Relaxed structures from a DFT study of the fcc Ir(111) / 4 atomic planes of hcp Ru(0001) / fcc Ir(111) junction

They can include metastable forms and reference structures, such as a clean host or a free molecule. Learned potentials proposed many of the starting structures, and made any amorphous part.

The stack (Ir40Ru16), relaxed in r2SCAN under constraints:
56
Lattice="5.428 0 0 -2.714 4.7008 0 0 0 42" pbc="T T F"
Ir 0 1.567 6.5
Ir 2.714 1.567 6.5
Ir -1.357 3.917 6.5
Ir 1.357 3.917 6.5
Ir 1.357 0.783 8.722
Ir 4.071 0.783 8.722
Ir 0 3.134 8.722
Ir 2.714 3.134 8.722
Ir 0.001 0.001 10.924
Ir 2.715 0.001 10.925
Ir -1.356 2.351 10.925
Ir 1.358 2.351 10.924
Ir 0 1.567 13.15
Ir 2.714 1.567 13.15
Ir -1.357 3.917 13.15
Ir 1.357 3.917 13.15
Ir 1.358 0.782 15.391
Ir 4.072 0.782 15.391
Ir 0.001 3.132 15.391
Ir 2.715 3.132 15.391
Ru 0 1.565 17.567
Ru 2.714 1.565 17.567
Ru -1.357 3.915 17.567
Ru 1.357 3.915 17.567
Ru 1.357 0.781 19.673
Ru 4.071 0.781 19.673
Ru 0 3.131 19.673
Ru 2.714 3.131 19.673
Ru 0 1.563 21.802
Ru 2.714 1.563 21.802
Ru -1.357 3.913 21.802
Ru 1.357 3.913 21.802
Ru 1.355 0.78 23.916
Ru 4.069 0.78 23.916
Ru -0.002 3.131 23.916
Ru 2.712 3.131 23.916
Ir -0.003 1.564 26.088
Ir 2.711 1.564 26.088
Ir -1.36 3.914 26.088
Ir 1.354 3.914 26.088
Ir 1.353 2.349 28.341
Ir 4.067 2.349 28.341
Ir -0.004 4.7 28.341
Ir 2.71 4.7 28.341
Ir 1.355 0.781 30.567
Ir 4.069 0.781 30.567
Ir -0.002 3.132 30.567
Ir 2.712 3.132 30.567
Ir -0.004 1.566 32.768
Ir 2.71 1.566 32.768
Ir -1.361 3.917 32.768
Ir 1.353 3.917 32.768
Ir 1.353 2.35 34.99
Ir 4.067 2.35 34.99
Ir -0.004 4.7 34.99
Ir 2.71 4.7 34.99

The stack (Ir40Ru16), relaxed in r2SCAN under constraints:
56
Lattice="5.428 0 0 -2.714 4.7008 0 0 0 42" pbc="T T F"
Ir 0 1.567 6.5
Ir 2.714 1.567 6.5
Ir -1.357 3.917 6.5
Ir 1.357 3.917 6.5
Ir 1.357 0.783 8.722
Ir 4.071 0.783 8.722
Ir 0 3.134 8.722
Ir 2.714 3.134 8.722
Ir -1.355 2.349 10.923
Ir 1.359 2.349 10.923
Ir -2.712 4.699 10.923
Ir 0.002 4.699 10.923
Ir 0.001 1.567 13.149
Ir 2.715 1.567 13.149
Ir -1.356 3.917 13.149
Ir 1.358 3.917 13.149
Ir 1.358 0.782 15.403
Ir 4.072 0.782 15.403
Ir 0.001 3.132 15.403
Ir 2.715 3.132 15.403
Ru -1.355 2.348 17.575
Ru 1.359 2.348 17.575
Ru -2.712 4.699 17.575
Ru 0.002 4.699 17.575
Ru 1.361 0.781 19.689
Ru 4.075 0.781 19.689
Ru 0.004 3.131 19.689
Ru 2.718 3.131 19.689
Ru -1.353 2.349 21.818
Ru 1.361 2.349 21.818
Ru -2.71 4.699 21.818
Ru 0.004 4.699 21.818
Ru 1.361 0.783 23.924
Ru 4.075 0.783 23.924
Ru 0.004 3.133 23.924
Ru 2.718 3.133 23.924
Ir 0.005 0 26.099
Ir 2.719 0 26.099
Ir -1.352 2.35 26.099
Ir 1.362 2.35 26.099
Ir 1.361 0.785 28.34
Ir 4.075 0.785 28.34
Ir 0.004 3.135 28.34
Ir 2.718 3.135 28.34
Ir 0.005 1.569 30.565
Ir 2.719 1.569 30.565
Ir -1.352 3.919 30.565
Ir 1.362 3.919 30.565
Ir 0.004 0.001 32.768
Ir 2.718 0.001 32.768
Ir -1.353 2.352 32.768
Ir 1.361 2.352 32.768
Ir 1.361 0.785 34.989
Ir 4.075 0.785 34.989
Ir 0.004 3.135 34.989
Ir 2.718 3.135 34.989

The stack (Ir40Ru16), relaxed in r2SCAN under constraints:
56
Lattice="5.428 0 0 -2.714 4.7008 0 0 0 42" pbc="T T F"
Ir 0 1.567 6.5
Ir 2.714 1.567 6.5
Ir -1.357 3.917 6.5
Ir 1.357 3.917 6.5
Ir 1.357 0.783 8.722
Ir 4.071 0.783 8.722
Ir 0 3.134 8.722
Ir 2.714 3.134 8.722
Ir -1.355 2.349 10.922
Ir 1.359 2.349 10.922
Ir -2.712 4.7 10.922
Ir 0.002 4.7 10.922
Ir 0.001 1.567 13.149
Ir 2.715 1.567 13.149
Ir -1.356 3.917 13.149
Ir 1.358 3.917 13.149
Ir 1.357 0.782 15.401
Ir 4.071 0.782 15.401
Ir 0 3.133 15.401
Ir 2.714 3.133 15.401
Ru -1.356 2.348 17.575
Ru 1.358 2.348 17.575
Ru -2.713 4.699 17.575
Ru 0.001 4.699 17.575
Ru 1.359 0.782 19.688
Ru 4.073 0.782 19.688
Ru 0.002 3.132 19.688
Ru 2.716 3.132 19.688
Ru 0.001 0 21.814
Ru 2.715 0 21.814
Ru -1.356 2.35 21.814
Ru 1.358 2.35 21.814
Ru 1.358 0.783 23.926
Ru 4.072 0.783 23.926
Ru 0.001 3.134 23.926
Ru 2.715 3.134 23.926
Ir -1.355 2.35 26.1
Ir 1.359 2.35 26.1
Ir -2.712 4.7 26.1
Ir 0.002 4.7 26.1
Ir 0.002 1.565 28.353
Ir 2.716 1.565 28.353
Ir -1.355 3.916 28.353
Ir 1.359 3.916 28.353
Ir 1.358 0.783 30.578
Ir 4.072 0.783 30.578
Ir 0.001 3.133 30.578
Ir 2.715 3.133 30.578
Ir -1.354 2.348 32.779
Ir 1.36 2.348 32.779
Ir -2.711 4.699 32.779
Ir 0.003 4.699 32.779
Ir 0.003 1.565 35.001
Ir 2.717 1.565 35.001
Ir -1.354 3.915 35.001
Ir 1.36 3.915 35.001

The stack (Ir40Ru16), relaxed in r2SCAN under constraints:
56
Lattice="5.428 0 0 -2.714 4.7008 0 0 0 42" pbc="T T F"
Ir 0 1.567 6.5
Ir 2.714 1.567 6.5
Ir -1.357 3.917 6.5
Ir 1.357 3.917 6.5
Ir 1.357 0.783 8.722
Ir 4.071 0.783 8.722
Ir 0 3.134 8.722
Ir 2.714 3.134 8.722
Ir 0.001 0 10.925
Ir 2.715 0 10.925
Ir -1.356 2.351 10.925
Ir 1.358 2.351 10.925
Ir 0 1.567 13.151
Ir 2.714 1.567 13.151
Ir -1.357 3.917 13.151
Ir 1.357 3.917 13.151
Ir 1.358 0.782 15.391
Ir 4.072 0.782 15.391
Ir 0.001 3.132 15.391
Ir 2.715 3.132 15.391
Ru 0 1.564 17.566
Ru 2.714 1.564 17.566
Ru -1.357 3.914 17.566
Ru 1.357 3.914 17.566
Ru 1.356 0.781 19.674
Ru 4.07 0.781 19.674
Ru -0.001 3.132 19.674
Ru 2.713 3.132 19.674
Ru -0.003 1.564 21.805
Ru 2.711 1.564 21.805
Ru -1.36 3.914 21.805
Ru 1.354 3.914 21.805
Ru 1.353 0.781 23.913
Ru 4.067 0.781 23.913
Ru -0.004 3.131 23.913
Ru 2.71 3.131 23.913
Ir -0.005 1.563 26.088
Ir 2.709 1.563 26.088
Ir -1.362 3.913 26.088
Ir 1.352 3.913 26.088
Ir 1.353 0.778 28.328
Ir 4.066 0.778 28.328
Ir -0.004 3.128 28.328
Ir 2.709 3.128 28.328
Ir 1.352 2.345 30.553
Ir 4.066 2.345 30.553
Ir -0.005 4.695 30.553
Ir 2.709 4.695 30.553
Ir -0.003 1.562 32.756
Ir 2.711 1.562 32.756
Ir -1.36 3.912 32.756
Ir 1.354 3.912 32.756
Ir 1.354 0.778 34.978
Ir 4.068 0.778 34.978
Ir -0.003 3.129 34.978
Ir 2.711 3.129 34.978

The stack (Ir40Ru16), relaxed in r2SCAN under constraints:
56
Lattice="5.428 0 0 -2.714 4.7008 0 0 0 42" pbc="T T F"
Ir 0 1.567 6.5
Ir 2.714 1.567 6.5
Ir -1.357 3.917 6.5
Ir 1.357 3.917 6.5
Ir 1.357 0.783 8.722
Ir 4.071 0.783 8.722
Ir 0 3.134 8.722
Ir 2.714 3.134 8.722
Ir 0.001 0.001 10.924
Ir 2.715 0.001 10.924
Ir -1.356 2.351 10.924
Ir 1.358 2.351 10.924
Ir 0 1.567 13.15
Ir 2.714 1.567 13.15
Ir -1.357 3.917 13.15
Ir 1.357 3.917 13.15
Ir 1.358 0.782 15.391
Ir 4.072 0.782 15.391
Ir 0.001 3.132 15.391
Ir 2.715 3.132 15.391
Ru 0.001 1.565 17.567
Ru 2.715 1.565 17.567
Ru -1.356 3.916 17.567
Ru 1.358 3.916 17.567
Ru 1.357 0.782 19.671
Ru 4.071 0.782 19.671
Ru 0 3.132 19.671
Ru 2.714 3.132 19.671
Ru 0 1.564 21.802
Ru 2.714 1.564 21.802
Ru -1.357 3.914 21.802
Ru 1.357 3.914 21.802
Ru 1.355 0.781 23.919
Ru 4.069 0.781 23.919
Ru -0.002 3.132 23.919
Ru 2.712 3.132 23.919
Ir -0.001 1.564 26.078
Ir 2.713 1.564 26.078
Ir -1.358 3.914 26.078
Ir 1.356 3.914 26.078
Ir 2.71 0.001 28.346
Ir 5.424 0.001 28.346
Ir 1.353 2.351 28.346
Ir 4.067 2.351 28.346
Ir -0.003 1.567 30.578
Ir 2.711 1.567 30.578
Ir -1.36 3.918 30.578
Ir 1.354 3.918 30.578
Ir 1.355 0.783 32.77
Ir 4.069 0.783 32.77
Ir -0.002 3.133 32.77
Ir 2.712 3.133 32.77
Ir 2.712 0 34.992
Ir 5.426 0 34.992
Ir 1.355 2.35 34.992
Ir 4.069 2.35 34.992

The stack (Ir40Ru16), relaxed in r2SCAN under constraints:
56
Lattice="5.428 0 0 -2.714 4.7008 0 0 0 42" pbc="T T F"
Ir 0 1.567 6.5
Ir 2.714 1.567 6.5
Ir -1.357 3.917 6.5
Ir 1.357 3.917 6.5
Ir 1.357 0.783 8.722
Ir 4.071 0.783 8.722
Ir 0 3.134 8.722
Ir 2.714 3.134 8.722
Ir 0.001 0.001 10.925
Ir 2.715 0.001 10.925
Ir -1.356 2.351 10.925
Ir 1.358 2.351 10.925
Ir 0 1.567 13.151
Ir 2.714 1.567 13.151
Ir -1.357 3.918 13.151
Ir 1.357 3.918 13.151
Ir 1.358 0.782 15.391
Ir 4.072 0.782 15.391
Ir 0.001 3.132 15.391
Ir 2.715 3.132 15.391
Ru 0 1.564 17.565
Ru 2.714 1.564 17.565
Ru -1.357 3.915 17.565
Ru 1.357 3.915 17.565
Ru 1.356 0.781 19.671
Ru 4.07 0.781 19.671
Ru -0.001 3.131 19.671
Ru 2.713 3.131 19.671
Ru -0.003 1.564 21.806
Ru 2.711 1.564 21.806
Ru -1.36 3.914 21.806
Ru 1.354 3.914 21.806
Ru 1.352 0.781 23.917
Ru 4.066 0.781 23.917
Ru -0.005 3.131 23.917
Ru 2.709 3.131 23.917
Ir -0.005 1.562 26.075
Ir 2.709 1.562 26.075
Ir -1.362 3.913 26.075
Ir 1.352 3.913 26.075
Ir 1.351 0.778 28.331
Ir 4.065 0.778 28.331
Ir -0.006 3.128 28.331
Ir 2.708 3.128 28.331
Ir -0.007 1.561 30.56
Ir 2.707 1.561 30.56
Ir -1.364 3.911 30.56
Ir 1.35 3.911 30.56
Ir 1.349 2.344 32.757
Ir 4.063 2.344 32.757
Ir -0.008 4.694 32.757
Ir 2.706 4.694 32.757
Ir 1.349 0.777 34.979
Ir 4.063 0.777 34.979
Ir -0.008 3.127 34.979
Ir 2.706 3.127 34.979

One of the parted halves (Ir20Ru16), relaxed in r2SCAN with the first 8 atoms held:
36
Lattice="5.428 0 0 -2.714 4.7008 0 0 0 42" pbc="T T F"
Ir 0 1.567 6.5
Ir 2.714 1.567 6.5
Ir -1.357 3.917 6.5
Ir 1.357 3.917 6.5
Ir 1.357 0.783 8.722
Ir 4.071 0.783 8.722
Ir 0 3.134 8.722
Ir 2.714 3.134 8.722
Ir -1.357 2.35 10.922
Ir 1.357 2.35 10.922
Ir -2.714 4.7 10.923
Ir 0 4.7 10.922
Ir 0 1.567 13.15
Ir 2.714 1.567 13.15
Ir -1.357 3.917 13.151
Ir 1.357 3.917 13.15
Ir 1.356 0.783 15.401
Ir 4.07 0.783 15.401
Ir -0.001 3.133 15.401
Ir 2.713 3.133 15.401
Ru 1.356 2.349 17.574
Ru 4.07 2.349 17.574
Ru -0.001 4.699 17.574
Ru 2.713 4.7 17.574
Ru 1.358 0.782 19.692
Ru 4.072 0.782 19.692
Ru 0.001 3.133 19.692
Ru 2.715 3.133 19.692
Ru 0.002 0.001 21.826
Ru 2.716 0.001 21.827
Ru -1.355 2.352 21.825
Ru 1.359 2.352 21.825
Ru 1.358 0.785 23.869
Ru 4.072 0.785 23.869
Ru 0.001 3.136 23.869
Ru 2.715 3.136 23.869

One of the parted halves (Ir20), relaxed in r2SCAN with the first 8 atoms held:
20
Lattice="5.428 0 0 -2.714 4.7008 0 0 0 42" pbc="T T F"
Ir -1.354 2.348 32.779
Ir 1.36 2.348 32.779
Ir -2.711 4.699 32.779
Ir 0.003 4.699 32.779
Ir 0.003 1.565 35.001
Ir 2.717 1.565 35.001
Ir -1.354 3.915 35.001
Ir 1.36 3.915 35.001
Ir 0.007 0.01 26.173
Ir 2.721 0.01 26.173
Ir -1.351 2.361 26.174
Ir 1.363 2.361 26.173
Ir 0.003 1.573 28.348
Ir 2.717 1.574 28.347
Ir -1.355 3.924 28.347
Ir 1.36 3.924 28.347
Ir 1.36 0.786 30.568
Ir 4.074 0.786 30.567
Ir 0.003 3.136 30.567
Ir 2.717 3.136 30.567
